Relaxed structures from a DFT study of interstitial Na at the I2 stacking fault on (0001) in AlN (P63mc)

They can include metastable forms and reference structures, such as a clean host or a free molecule. Learned potentials proposed many of the starting structures, and made any amorphous part.

A guest at one site (Al120N120Na, charge +1), relaxed in r2SCAN:
241
Lattice="9.3213 -5.3817 0 0 10.7633 0 -1.5536 -0.8969 24.9637" pbc="T T T"
Al 1.494 2.658 0.019
Al 4.72 2.658 0.019
Al 3.107 5.452 0.019
N 4.661 -2.69 1.86
N 7.768 -2.688 1.86
N 0.001 0.001 1.86
N 3.107 -0.001 1.864
N 6.214 0.001 1.86
N 1.549 2.69 1.88
N 4.665 2.69 1.88
N 7.768 2.693 1.86
N -0.002 5.385 1.864
N 3.107 5.388 1.88
N 6.217 5.385 1.864
N 1.553 8.074 1.86
Al 6.215 -3.584 2.47
Al 1.552 -0.896 2.47
Al 4.662 -0.896 2.47
Al 7.766 -0.896 2.47
Al -0.01 1.789 2.48
Al 3.107 1.788 2.478
Al 6.225 1.789 2.48
Al 1.547 4.49 2.478
Al 4.667 4.49 2.478
Al 7.77 4.486 2.47
Al 0 7.179 2.47
Al 3.107 7.189 2.48
N 6.214 -3.586 4.358
N 1.553 -0.895 4.358
N 4.661 -0.895 4.358
N 7.768 -0.896 4.358
N -0.002 1.794 4.363
N 3.107 1.795 4.361
N 6.216 1.794 4.363
N 1.553 4.487 4.361
N 4.661 4.487 4.361
N 7.768 4.486 4.358
N 0 7.178 4.358
N 3.107 7.18 4.363
Al 4.662 -2.688 4.964
Al 7.766 -2.689 4.964
Al 0 0 4.964
Al 3.107 0 4.963
Al 6.215 0 4.964
Al 1.553 2.692 4.964
Al 4.662 2.692 4.964
Al 7.769 2.693 4.964
Al -0.001 5.384 4.963
Al 3.107 5.384 4.964
Al 6.216 5.384 4.963
Al 1.552 8.075 4.964
N 4.661 -2.689 6.852
N 7.768 -2.689 6.852
N 0 0.001 6.852
N 3.107 0.001 6.852
N 6.214 0.001 6.852
N 1.553 2.692 6.852
N 4.661 2.692 6.852
N 7.768 2.693 6.852
N 0 5.383 6.852
N 3.107 5.383 6.852
N 6.215 5.384 6.852
N 1.553 8.074 6.852
Al 6.214 -3.586 7.451
Al 1.554 -0.895 7.451
Al 4.661 -0.895 7.451
Al 7.768 -0.895 7.451
Al 0 1.795 7.451
Al 3.107 1.795 7.451
Al 6.214 1.795 7.451
Al 1.553 4.486 7.451
Al 4.661 4.486 7.451
Al 7.768 4.486 7.451
Al 0 7.177 7.451
Al 3.107 7.177 7.451
N 6.215 -3.586 9.343
N 1.554 -0.896 9.343
N 4.66 -0.895 9.343
N 7.768 -0.895 9.343
N 0 1.796 9.343
N 3.107 1.796 9.343
N 6.214 1.796 9.343
N 1.554 4.486 9.343
N 4.661 4.487 9.342
N 7.768 4.486 9.343
N 0 7.177 9.343
N 3.107 7.177 9.343
Al 4.661 -2.689 9.937
Al 7.768 -2.689 9.938
Al 0 0.002 9.938
Al 3.107 0.002 9.938
Al 6.214 0.002 9.937
Al 1.554 2.692 9.939
Al 4.661 2.693 9.937
Al 7.768 2.692 9.937
Al 0 5.383 9.938
Al 3.107 5.383 9.937
Al 6.215 5.383 9.937
Al 1.554 8.074 9.937
N 4.661 -2.689 11.845
N 7.768 -2.688 11.845
N 0.001 0.002 11.845
N 3.106 0.002 11.845
N 6.213 0.002 11.844
N 1.554 2.692 11.847
N 4.66 2.693 11.845
N 7.768 2.692 11.845
N 0 5.382 11.845
N 3.108 5.382 11.845
N 6.215 5.384 11.844
N 1.554 8.073 11.844
Al 7.769 -4.482 12.446
Al 3.107 -1.793 12.446
Al 6.214 -1.792 12.446
Al 1.554 0.899 12.45
Al 4.659 0.899 12.446
Al 7.767 0.898 12.446
Al 0 3.589 12.45
Al 3.107 3.589 12.449
Al 6.214 3.59 12.446
Al 1.554 6.279 12.446
Al 4.661 6.28 12.446
Al 0.001 8.971 12.446
N 7.771 -4.481 14.356
N 3.106 -1.792 14.356
N 6.215 -1.791 14.356
N 1.554 0.899 14.361
N 4.658 0.9 14.356
N 7.767 0.898 14.356
N 0.001 3.589 14.361
N 3.107 3.589 14.361
N 6.214 3.591 14.356
N 1.554 6.277 14.356
N 4.662 6.279 14.356
N 0.001 8.971 14.356
Al 6.216 -3.586 14.95
Al 1.554 -0.895 14.956
Al 4.66 -0.894 14.95
Al 7.768 -0.895 14.956
Al 0.001 1.796 14.96
Al 3.106 1.796 14.96
Al 6.213 1.796 14.95
Al 1.554 4.485 14.96
Al 4.661 4.486 14.956
Al 7.769 4.488 14.95
Al 0.001 7.176 14.95
Al 3.107 7.176 14.95
N 6.217 -3.586 16.847
N 4.659 -0.893 16.847
N 6.211 1.796 16.847
N 7.77 4.489 16.847
N 0.001 7.175 16.847
N 3.106 7.175 16.847
N 1.554 -0.896 16.858
N 7.768 -0.895 16.858
N 0.002 1.797 16.864
N 3.105 1.797 16.864
N 1.554 4.484 16.864
N 4.661 4.487 16.858
Al 7.767 -4.484 17.437
Al 3.111 -1.797 17.427
Al 6.208 -1.793 17.427
Al 1.554 0.896 17.444
Al 4.662 0.898 17.437
Al 7.766 0.904 17.427
Al -0.002 3.591 17.444
Al 3.109 3.591 17.444
Al 6.22 3.588 17.427
Al 1.554 6.281 17.437
Al 4.663 6.286 17.427
Al -0.004 8.967 17.427
N 7.769 -4.483 19.34
N 3.114 -1.804 19.325
N 6.201 -1.792 19.325
N 4.66 0.899 19.34
N 7.761 0.91 19.325
N 6.228 3.59 19.325
N 1.554 6.279 19.34
N 4.668 6.292 19.325
N -0.006 8.959 19.325
N 1.554 0.887 19.359
N -0.01 3.595 19.359
N 3.118 3.595 19.359
Al 6.218 -3.578 19.921
Al 1.554 -0.934 19.882
Al 4.652 -0.896 19.921
Al 7.735 -0.876 19.882
Al -0.004 1.793 19.924
Al 3.111 1.793 19.924
Al 6.211 1.803 19.921
Al 1.554 4.491 19.924
Al 4.694 4.506 19.882
Al 7.777 4.486 19.921
Al -0.005 7.17 19.921
Al 3.112 7.17 19.921
N 6.232 -3.564 21.826
N 1.554 -1.005 21.783
N 4.633 -0.891 21.826
N 7.673 -0.841 21.783
N 0.015 1.804 21.838
N 3.093 1.804 21.838
N 6.197 1.818 21.826
N 1.554 4.47 21.838
N 4.755 4.541 21.783
N 7.796 4.491 21.826
N -0.01 7.151 21.826
N 3.117 7.151 21.826
Al 1.554 0.716 22.318
Al -0.158 3.681 22.318
Al 3.265 3.681 22.318
Al 7.772 -4.48 22.428
Al 3.117 -1.832 22.427
Al 6.175 -1.781 22.427
Al 4.656 0.901 22.428
Al 7.739 0.927 22.427
Al 6.254 3.6 22.427
Al 1.554 6.275 22.428
Al 4.69 6.309 22.427
Al -0.01 8.932 22.427
Na 1.554 2.693 23.29
N 7.751 -4.493 24.327
N 3.109 -1.796 24.321
N 6.21 -1.792 24.321
N 1.554 0.864 24.315
N 4.678 0.889 24.327
N 7.766 0.902 24.321
N -0.03 3.607 24.315
N 3.137 3.607 24.315
N 6.218 3.59 24.321
N 1.554 6.3 24.327
N 4.663 6.283 24.321
N -0.001 8.967 24.321
Al 3.114 -3.581 24.933
Al 6.207 -3.583 24.933
Al 1.554 -0.916 24.94
Al 4.662 -0.903 24.933
Al 7.75 -0.885 24.94
Al 6.221 1.799 24.933
Al 4.678 4.497 24.94
Al 7.767 4.479 24.933
Al -0.006 7.182 24.933

A guest at one site (Al120N120Na, charge +1), relaxed in r2SCAN:
241
Lattice="9.3213 -5.3817 0 0 10.7633 0 -1.5536 -0.8969 24.9637" pbc="T T T"
N 4.662 -2.69 1.871
N 7.769 -2.69 1.872
N 0.001 0.001 1.872
N 3.107 0.001 1.871
N 6.215 0.001 1.871
N 1.554 2.691 1.871
N 4.661 2.691 1.871
N 7.768 2.692 1.872
N 0.001 5.383 1.871
N 3.108 5.382 1.871
N 6.215 5.382 1.872
N 1.554 8.074 1.872
Al 6.215 -3.587 2.46
Al 1.554 -0.896 2.462
Al 4.661 -0.896 2.459
Al 7.768 -0.896 2.459
Al 0.001 1.795 2.462
Al 3.107 1.794 2.46
Al 6.214 1.795 2.459
Al 1.554 4.486 2.459
Al 4.661 4.485 2.459
Al 7.768 4.485 2.462
Al 0.001 7.177 2.46
Al 3.108 7.176 2.459
N 6.215 -3.587 4.355
N 1.555 -0.896 4.358
N 4.662 -0.897 4.354
N 7.769 -0.896 4.354
N 0.001 1.795 4.358
N 3.107 1.794 4.355
N 6.214 1.795 4.354
N 1.554 4.486 4.354
N 4.661 4.485 4.354
N 7.768 4.485 4.358
N 0.001 7.177 4.355
N 3.108 7.176 4.354
Al 4.662 -2.69 4.939
Al 7.767 -2.689 4.94
Al 0.001 0.001 4.941
Al 3.11 0.001 4.94
Al 6.215 0.001 4.939
Al 1.555 2.693 4.94
Al 4.661 2.691 4.939
Al 7.768 2.69 4.94
Al 0.001 5.383 4.939
Al 3.108 5.382 4.939
Al 6.213 5.383 4.94
Al 1.555 8.071 4.94
N 4.663 -2.691 6.837
N 7.766 -2.686 6.839
N 0.001 0.001 6.843
N 3.112 0.001 6.839
N 6.215 0.001 6.836
N 1.556 2.695 6.839
N 4.659 2.69 6.837
N 7.766 2.688 6.839
N 0.001 5.385 6.837
N 3.108 5.382 6.836
N 6.211 5.382 6.839
N 1.556 8.07 6.839
Al 6.215 -3.587 7.42
Al 1.56 -0.899 7.411
Al 4.666 -0.899 7.419
Al 7.769 -0.89 7.419
Al 0.001 1.801 7.411
Al 3.108 1.795 7.42
Al 6.21 1.792 7.419
Al 1.554 4.491 7.419
Al 4.656 4.482 7.419
Al 7.763 4.482 7.411
Al 0.001 7.176 7.42
Al 3.113 7.174 7.419
N 6.22 -3.59 9.325
N 1.564 -0.902 9.31
N 4.671 -0.904 9.32
N 7.77 -0.884 9.32
N 0.001 1.807 9.31
N 3.103 1.792 9.325
N 6.203 1.79 9.32
N 1.552 4.498 9.32
N 4.652 4.478 9.32
N 7.758 4.48 9.31
N 0.001 7.182 9.325
N 3.119 7.172 9.32
Al 0.001 0.001 9.847
Al 4.668 -2.694 9.912
Al 7.77 -2.674 9.886
Al 3.121 -0.008 9.886
Al 6.215 0.001 9.911
Al 1.553 2.708 9.886
Al 4.655 2.688 9.913
Al 7.754 2.685 9.886
Al 0.001 5.39 9.912
Al 3.108 5.382 9.911
Al 6.202 5.373 9.886
Al 1.569 8.066 9.886
N 0.001 0.001 11.735
N 4.667 -2.693 11.832
N 7.76 -2.653 11.809
N 3.144 -0.01 11.809
N 6.215 0.001 11.828
N 1.562 2.728 11.809
N 4.656 2.688 11.833
N 7.741 2.666 11.809
N 0.001 5.389 11.832
N 3.108 5.383 11.828
N 6.179 5.371 11.809
N 1.582 8.048 11.809
Al 7.66 -4.421 12.331
Al 1.663 0.96 12.331
Al 0.001 8.845 12.331
Al 3.119 -1.8 12.435
Al 6.204 -1.777 12.441
Al 4.68 0.9 12.441
Al 7.76 0.88 12.441
Al 0.001 3.602 12.435
Al 3.119 3.604 12.441
Al 6.203 3.582 12.435
Al 1.562 6.262 12.441
Al 4.642 6.281 12.441
Na 0.001 0.001 13.708
N 7.71 -4.45 14.385
N 3.143 -1.813 14.352
N 6.216 -1.785 14.353
N 1.613 0.932 14.385
N 4.668 0.893 14.353
N 7.761 0.895 14.353
N 0.001 3.629 14.352
N 3.106 3.597 14.353
N 6.18 3.568 14.352
N 1.562 6.277 14.353
N 4.655 6.274 14.353
N 0.001 8.902 14.385
Al 6.178 -3.566 14.984
Al 4.679 -0.892 14.974
Al 7.756 -0.883 14.974
Al 3.144 1.816 14.984
Al 6.209 1.778 14.974
Al 1.566 4.499 14.974
Al 4.644 4.489 14.974
Al 0.001 7.134 14.984
Al 3.113 7.159 14.974
Al 1.666 -0.96 15.064
Al 0.001 1.923 15.064
Al 7.657 4.421 15.064
N 6.207 -3.582 16.875
N 1.567 -0.904 16.91
N 4.662 -0.896 16.868
N 7.768 -0.896 16.868
N 0.001 1.81 16.91
N 3.115 1.799 16.875
N 6.215 1.794 16.868
N 1.554 4.486 16.868
N 4.661 4.486 16.868
N 7.755 4.478 16.91
N 0.001 7.167 16.875
N 3.108 7.176 16.868
Al 7.756 -4.477 17.49
Al 3.128 -1.805 17.501
Al 6.215 -1.79 17.48
Al 1.566 0.905 17.49
Al 4.664 0.896 17.48
Al 7.765 0.897 17.48
Al 0.001 3.612 17.501
Al 3.107 3.592 17.48
Al 6.195 3.577 17.501
Al 1.557 6.278 17.48
Al 4.659 6.278 17.48
Al 0.001 8.956 17.49
N 7.767 -4.483 19.372
N 3.113 -1.796 19.378
N 6.216 -1.792 19.367
N 1.556 0.899 19.372
N 4.662 0.896 19.367
N 7.767 0.898 19.367
N 0.001 3.595 19.378
N 3.107 3.59 19.367
N 6.209 3.585 19.378
N 1.556 6.28 19.367
N 4.661 6.278 19.367
N 0.001 8.968 19.372
Al 6.213 -3.586 19.972
Al 1.556 -0.897 19.973
Al 4.665 -0.895 19.976
Al 7.766 -0.893 19.976
Al 0.001 1.796 19.973
Al 3.11 1.796 19.972
Al 6.214 1.791 19.976
Al 1.557 4.488 19.976
Al 4.658 4.486 19.976
Al 7.767 4.485 19.973
Al 0.001 7.174 19.972
Al 3.109 7.173 19.976
N 6.214 -3.586 21.86
N 1.554 -0.896 21.86
N 4.662 -0.896 21.862
N 7.767 -0.896 21.862
N 0 1.795 21.86
N 3.109 1.795 21.86
N 6.215 1.794 21.862
N 1.555 4.486 21.862
N 4.66 4.486 21.862
N 7.768 4.485 21.859
N 0.001 7.175 21.86
N 3.108 7.175 21.862
Al 7.768 -4.484 22.458
Al 3.108 -1.793 22.458
Al 6.215 -1.793 22.46
Al 1.554 0.898 22.458
Al 4.661 0.898 22.46
Al 7.768 0.898 22.461
Al 0.001 3.589 22.458
Al 3.108 3.588 22.46
Al 6.215 3.589 22.459
Al 1.554 6.28 22.46
Al 4.661 6.279 22.461
Al 0 8.97 22.458
N 7.768 -4.484 24.348
N 3.108 -1.793 24.348
N 6.215 -1.793 24.35
N 1.554 0.898 24.348
N 4.661 0.898 24.35
N 7.768 0.898 24.35
N 0.001 3.588 24.348
N 3.108 3.588 24.35
N 6.215 3.589 24.349
N 1.554 6.28 24.35
N 4.662 6.279 24.35
N 0 8.97 24.348
Al 3.108 -3.587 24.942
Al 6.215 -3.587 24.943
Al -1.553 -0.896 24.943
Al 1.554 -0.896 24.942
Al 4.661 -0.896 24.942
Al 0 1.794 24.942
Al 3.107 1.794 24.942
Al 6.215 1.795 24.943
Al -1.553 4.486 24.942
Al 1.554 4.485 24.942
Al 4.662 4.485 24.943
Al 0.001 7.177 24.943

A guest at one site (Al120N120Na, charge +1), relaxed in r2SCAN:
241
Lattice="9.3213 -5.3817 0 0 10.7633 0 -1.5536 -0.8969 24.9637" pbc="T T T"
Al 3.167 -0.034 0.025
Al 1.554 2.76 0.025
Al 9.262 5.348 0.025
N 4.66 -2.691 1.866
N 7.765 -2.689 1.87
N -0.004 -0.002 1.886
N 3.111 -0.002 1.886
N 6.214 0.001 1.866
N 1.554 2.696 1.886
N 4.663 2.693 1.87
N 7.768 2.691 1.866
N -0.001 5.382 1.866
N 3.108 5.382 1.866
N 6.214 5.383 1.866
N 1.554 8.07 1.87
Al 6.212 -3.588 2.476
Al 1.554 -0.904 2.484
Al 4.671 -0.903 2.486
Al 7.768 -0.895 2.476
Al -0.006 1.798 2.484
Al 3.114 1.798 2.484
Al 6.216 1.793 2.476
Al 1.554 4.497 2.486
Al 4.661 4.487 2.476
Al 7.757 4.479 2.486
Al -0.002 7.175 2.476
Al 3.109 7.175 2.476
N 6.214 -3.588 4.364
N 1.553 -0.897 4.367
N 4.663 -0.898 4.369
N 7.768 -0.896 4.364
N -0.001 1.795 4.367
N 3.108 1.795 4.367
N 6.214 1.794 4.364
N 1.553 4.487 4.369
N 4.66 4.486 4.364
N 7.766 4.484 4.369
N -0.001 7.176 4.364
N 3.107 7.176 4.364
Al 4.661 -2.692 4.97
Al 7.766 -2.69 4.969
Al -0.001 0 4.97
Al 3.108 0 4.97
Al 6.216 0.001 4.97
Al 1.553 2.692 4.97
Al 4.662 2.692 4.969
Al 7.767 2.69 4.97
Al -0.001 5.383 4.97
Al 3.108 5.383 4.97
Al 6.213 5.383 4.97
Al 1.553 8.071 4.969
N 4.66 -2.691 6.858
N 7.767 -2.69 6.858
N 0 0 6.858
N 3.107 0 6.858
N 6.214 0.001 6.858
N 1.553 2.691 6.858
N 4.661 2.692 6.858
N 7.768 2.691 6.858
N -0.001 5.382 6.858
N 3.107 5.382 6.858
N 6.214 5.382 6.858
N 1.553 8.073 6.858
Al 6.214 -3.587 7.458
Al 1.553 -0.897 7.457
Al 4.661 -0.897 7.457
Al 7.768 -0.897 7.458
Al 0 1.794 7.457
Al 3.107 1.795 7.457
Al 6.214 1.794 7.458
Al 1.553 4.485 7.457
Al 4.661 4.485 7.458
Al 7.767 4.485 7.457
Al 0 7.176 7.458
Al 3.107 7.176 7.458
N 6.214 -3.587 9.349
N 1.553 -0.896 9.349
N 4.66 -0.896 9.349
N 7.768 -0.897 9.349
N 0 1.794 9.349
N 3.107 1.795 9.349
N 6.214 1.794 9.349
N 1.554 4.485 9.349
N 4.661 4.485 9.349
N 7.768 4.485 9.349
N 0 7.176 9.349
N 3.107 7.176 9.349
Al 4.66 -2.69 9.943
Al 7.767 -2.691 9.944
Al 0 0 9.945
Al 3.107 0.001 9.943
Al 6.214 0 9.943
Al 1.554 2.691 9.943
Al 4.661 2.691 9.943
Al 7.768 2.691 9.944
Al 0 5.382 9.943
Al 3.107 5.382 9.943
Al 6.214 5.382 9.944
Al 1.553 8.073 9.944
N 4.66 -2.69 11.85
N 7.767 -2.691 11.851
N 0 0 11.853
N 3.107 0.001 11.851
N 6.214 0 11.851
N 1.554 2.69 11.851
N 4.662 2.692 11.85
N 7.769 2.691 11.851
N 0 5.381 11.85
N 3.107 5.382 11.851
N 6.215 5.383 11.851
N 1.553 8.073 11.851
Al 7.768 -4.485 12.456
Al 3.106 -1.793 12.452
Al 6.214 -1.794 12.452
Al 1.553 0.897 12.455
Al 4.661 0.898 12.452
Al 7.768 0.897 12.452
Al 0 3.586 12.452
Al 3.108 3.588 12.452
Al 6.216 3.589 12.453
Al 1.553 6.279 12.452
Al 4.661 6.28 12.452
Al 0 8.97 12.456
N 7.768 -4.485 14.367
N 3.105 -1.792 14.362
N 6.214 -1.795 14.362
N 1.553 0.897 14.367
N 4.661 0.898 14.362
N 7.769 0.897 14.362
N 0 3.585 14.362
N 3.108 3.587 14.362
N 6.217 3.59 14.362
N 1.553 6.279 14.362
N 4.661 6.28 14.362
N 0 8.97 14.367
Al 6.215 -3.588 14.962
Al 1.553 -0.896 14.966
Al 4.659 -0.897 14.956
Al 7.769 -0.898 14.956
Al 0 1.793 14.966
Al 3.107 1.794 14.962
Al 6.215 1.795 14.956
Al 1.553 4.483 14.956
Al 4.662 4.485 14.956
Al 7.769 4.485 14.966
Al 0 7.176 14.962
Al 3.106 7.177 14.956
N 6.214 -3.587 16.864
N 1.552 -0.896 16.87
N 4.658 -0.897 16.853
N 7.769 -0.9 16.853
N 0 1.792 16.87
N 3.108 1.794 16.864
N 6.216 1.796 16.853
N 1.553 4.482 16.853
N 4.664 4.485 16.853
N 7.77 4.486 16.87
N 0 7.175 16.864
N 3.106 7.178 16.853
Al 3.108 -1.794 17.443
Al 6.212 -1.788 17.433
Al 4.667 0.896 17.433
Al 7.764 0.892 17.433
Al 0 3.589 17.443
Al 3.109 3.594 17.433
Al 6.214 3.587 17.443
Al 1.558 6.274 17.433
Al 4.655 6.278 17.433
Al 7.766 -4.483 17.45
Al 1.556 0.898 17.45
Al 0 8.967 17.45
N 3.107 -1.793 19.347
N 6.207 -1.782 19.331
N 4.675 0.898 19.331
N 7.762 0.885 19.331
N 0 3.587 19.347
N 3.115 3.6 19.331
N 6.215 3.588 19.347
N 1.56 6.266 19.331
N 4.647 6.279 19.331
N 7.758 -4.479 19.365
N 1.564 0.903 19.365
N 0 8.958 19.365
Al 6.181 -3.568 19.888
Al 1.558 -0.899 19.93
Al 4.657 -0.889 19.927
Al 7.763 -0.904 19.927
Al 0 1.799 19.93
Al 3.141 1.813 19.888
Al 6.223 1.793 19.927
Al 1.559 4.478 19.927
Al 4.665 4.493 19.927
Al 7.764 4.482 19.93
Al 0 7.137 19.888
Al 3.099 7.175 19.927
N 6.12 -3.533 21.789
N 1.539 -0.889 21.844
N 4.643 -0.875 21.832
N 7.758 -0.923 21.832
N 0 1.777 21.844
N 3.202 1.849 21.789
N 6.242 1.798 21.832
N 1.564 4.459 21.832
N 4.679 4.507 21.832
N 7.782 4.493 21.844
N 0 7.066 21.789
N 3.079 7.18 21.832
Al 7.61 -4.393 22.324
Al 1.712 0.988 22.324
Al 0 8.787 22.324
Al 3.103 -1.791 22.434
Al 6.185 -1.765 22.433
Al 4.7 0.908 22.433
Al 7.758 0.857 22.433
Al 0 3.583 22.434
Al 3.136 3.617 22.433
Al 6.219 3.59 22.434
Al 1.564 6.239 22.433
Al 4.622 6.29 22.433
Na 0 0 23.296
N 7.738 -4.467 24.321
N 3.125 -1.804 24.333
N 6.212 -1.791 24.327
N 1.584 0.915 24.321
N 4.665 0.898 24.327
N 7.766 0.894 24.327
N 0 3.608 24.333
N 3.11 3.591 24.327
N 6.197 3.578 24.333
N 1.555 6.275 24.327
N 4.657 6.279 24.327
N 0 8.935 24.321
Al 6.197 -3.577 24.946
Al 4.668 -0.894 24.939
Al 7.762 -0.892 24.939
Al 3.125 1.804 24.946
Al 6.213 1.786 24.939
Al 1.56 4.49 24.939
Al 4.654 4.488 24.939
Al 0 7.155 24.946
Al 3.108 7.168 24.939

A guest at one site (Al120N120Na, charge +1), relaxed in r2SCAN:
241
Lattice="9.3213 -5.3817 0 0 10.7633 0 -1.5536 -0.8969 24.9637" pbc="T T T"
Na 1.554 0.898 0.824
N -0.03 -0.017 1.849
N 3.138 -0.017 1.849
N 1.554 2.726 1.849
N 4.663 -2.693 1.855
N 7.751 -2.68 1.861
N 6.219 0 1.855
N 4.678 2.702 1.861
N 7.766 2.688 1.855
N -0.001 5.386 1.855
N 3.109 5.386 1.855
N 6.211 5.382 1.855
N 1.554 8.053 1.861
Al 6.207 -3.59 2.467
Al 1.554 -0.965 2.517
Al 4.679 -0.906 2.474
Al 7.767 -0.888 2.467
Al -0.059 1.829 2.517
Al 3.167 1.829 2.517
Al 6.222 1.792 2.467
Al 1.554 4.506 2.474
Al 4.662 4.493 2.467
Al 7.751 4.475 2.474
Al -0.006 7.172 2.467
Al 3.114 7.172 2.467
N 6.215 -3.588 4.358
N 1.554 -0.901 4.378
N 4.664 -0.898 4.362
N 7.769 -0.896 4.358
N -0.004 1.797 4.378
N 3.112 1.797 4.378
N 6.215 1.794 4.358
N 1.554 4.488 4.362
N 4.66 4.486 4.358
N 7.766 4.484 4.362
N 0 7.177 4.358
N 3.108 7.177 4.358
Al 4.661 -2.692 4.968
Al 7.758 -2.684 4.978
Al -0.006 -0.003 4.976
Al 3.114 -0.003 4.976
Al 6.216 0.002 4.968
Al 1.554 2.699 4.976
Al 4.672 2.698 4.978
Al 7.768 2.69 4.968
Al -0.001 5.384 4.968
Al 3.109 5.384 4.968
Al 6.213 5.383 4.968
Al 1.554 8.061 4.978
N 4.661 -2.69 6.856
N 7.766 -2.689 6.861
N 0 0 6.859
N 3.108 0.001 6.859
N 6.215 0.001 6.856
N 1.554 2.692 6.859
N 4.663 2.693 6.861
N 7.768 2.691 6.856
N 0 5.382 6.856
N 3.108 5.383 6.856
N 6.214 5.383 6.856
N 1.554 8.071 6.861
Al 6.213 -3.588 7.462
Al 1.554 -0.897 7.462
Al 4.663 -0.897 7.461
Al 7.768 -0.895 7.462
Al -0.001 1.795 7.462
Al 3.108 1.795 7.462
Al 6.216 1.794 7.462
Al 1.554 4.487 7.461
Al 4.661 4.487 7.462
Al 7.767 4.485 7.461
Al -0.001 7.175 7.462
Al 3.109 7.175 7.462
N 6.214 -3.587 9.351
N 1.554 -0.896 9.351
N 4.661 -0.896 9.351
N 7.768 -0.896 9.351
N 0 1.795 9.351
N 3.108 1.795 9.351
N 6.215 1.794 9.351
N 1.554 4.486 9.351
N 4.661 4.486 9.351
N 7.768 4.485 9.35
N 0 7.176 9.351
N 3.108 7.176 9.351
Al 7.768 -2.69 9.95
Al 0 0.001 9.95
Al 3.108 0.001 9.95
Al 1.554 2.692 9.95
Al 4.661 2.692 9.95
Al 1.554 8.073 9.95
Al 4.661 -2.69 9.951
Al 6.215 0.001 9.95
Al 7.768 2.692 9.95
Al 0 5.382 9.951
Al 3.107 5.383 9.95
Al 6.215 5.383 9.95
N 4.661 -2.69 11.854
N 7.768 -2.69 11.854
N 0 0.001 11.853
N 3.107 0.001 11.854
N 6.215 0.001 11.854
N 1.554 2.692 11.854
N 4.661 2.692 11.854
N 7.768 2.692 11.854
N 0 5.382 11.854
N 3.107 5.383 11.854
N 6.215 5.383 11.854
N 1.554 8.073 11.854
Al 7.769 -4.484 12.461
Al 3.107 -1.793 12.46
Al 6.215 -1.793 12.461
Al 1.554 0.898 12.46
Al 4.661 0.898 12.46
Al 7.768 0.898 12.461
Al 0 3.588 12.46
Al 3.108 3.588 12.46
Al 6.215 3.589 12.461
Al 1.554 6.28 12.461
Al 4.661 6.28 12.461
Al 0 8.971 12.461
N 7.769 -4.484 14.368
N 3.107 -1.793 14.367
N 6.215 -1.793 14.368
N 1.553 0.897 14.367
N 4.661 0.898 14.367
N 7.768 0.898 14.368
N 0 3.588 14.367
N 3.107 3.588 14.367
N 6.215 3.589 14.368
N 1.554 6.28 14.368
N 4.661 6.279 14.368
N 0 8.971 14.368
Al 6.216 -3.588 14.968
Al 1.553 -0.896 14.971
Al 4.661 -0.897 14.968
Al 7.769 -0.896 14.968
Al 0 1.794 14.971
Al 3.106 1.794 14.968
Al 6.214 1.795 14.968
Al 1.553 4.485 14.968
Al 4.661 4.485 14.968
Al 7.769 4.486 14.971
Al 0 7.178 14.968
Al 3.108 7.177 14.968
N 6.217 -3.589 16.865
N 1.553 -0.896 16.869
N 4.661 -0.897 16.865
N 7.769 -0.896 16.865
N 0 1.794 16.869
N 3.105 1.793 16.865
N 6.214 1.796 16.865
N 1.553 4.486 16.865
N 4.661 4.485 16.865
N 7.769 4.486 16.869
N 0 7.18 16.865
N 3.108 7.177 16.865
Al 6.215 -1.794 17.446
Al 4.659 0.898 17.446
Al 7.769 0.899 17.446
Al 3.107 3.587 17.446
Al 1.553 6.281 17.446
Al 4.663 6.279 17.446
Al 7.769 -4.484 17.456
Al 3.107 -1.793 17.452
Al 1.553 0.897 17.456
Al 0 3.588 17.452
Al 6.215 3.589 17.452
Al 0 8.971 17.456
N 6.216 -1.795 19.344
N 4.658 0.898 19.344
N 7.769 0.9 19.344
N 3.106 3.586 19.344
N 1.553 6.282 19.344
N 4.664 6.279 19.344
N 7.77 -4.485 19.361
N 3.108 -1.793 19.355
N 1.552 0.897 19.361
N 0 3.589 19.355
N 6.214 3.589 19.355
N 0 8.973 19.361
Al 6.214 -3.586 19.934
Al 1.556 -0.897 19.941
Al 4.667 -0.895 19.924
Al 7.764 -0.891 19.924
Al 0 1.797 19.941
Al 3.109 1.795 19.934
Al 6.213 1.789 19.924
Al 1.558 4.49 19.924
Al 4.655 4.487 19.924
Al 7.766 4.484 19.941
Al 0 7.175 19.934
Al 3.11 7.171 19.924
N 6.215 -3.587 21.838
N 4.675 -0.897 21.822
N 7.762 -0.884 21.822
N 3.107 1.794 21.838
N 6.207 1.783 21.822
N 1.56 4.498 21.822
N 4.647 4.485 21.822
N 0 7.177 21.838
N 3.115 7.165 21.822
N 1.564 -0.902 21.857
N 0 1.807 21.857
N 7.758 4.48 21.857
Al 7.764 -4.481 22.422
Al 3.141 -1.812 22.38
Al 6.223 -1.792 22.418
Al 1.558 0.9 22.422
Al 4.657 0.89 22.418
Al 7.763 0.905 22.418
Al 0 3.627 22.38
Al 3.099 3.589 22.418
Al 6.181 3.569 22.38
Al 1.559 6.287 22.418
Al 4.665 6.272 22.418
Al 0 8.965 22.422
N 7.783 -4.492 24.335
N 3.202 -1.848 24.281
N 6.243 -1.797 24.324
N 1.54 0.89 24.335
N 4.643 0.876 24.324
N 7.758 0.924 24.324
N 6.12 3.534 24.281
N 3.08 3.584 24.324
N 0 3.698 24.281
N 1.564 6.306 24.324
N 4.679 6.257 24.324
N 0 8.987 24.335
Al 1.712 -0.987 24.816
Al 0 1.977 24.816
Al 7.61 4.394 24.816
Al 6.219 -3.589 24.926
Al 4.7 -0.907 24.925
Al 7.758 -0.857 24.925
Al 3.103 1.792 24.926
Al 6.185 1.766 24.925
Al 1.564 4.525 24.925
Al 4.622 4.475 24.925
Al 3.137 7.148 24.925
Al 0 7.182 24.926
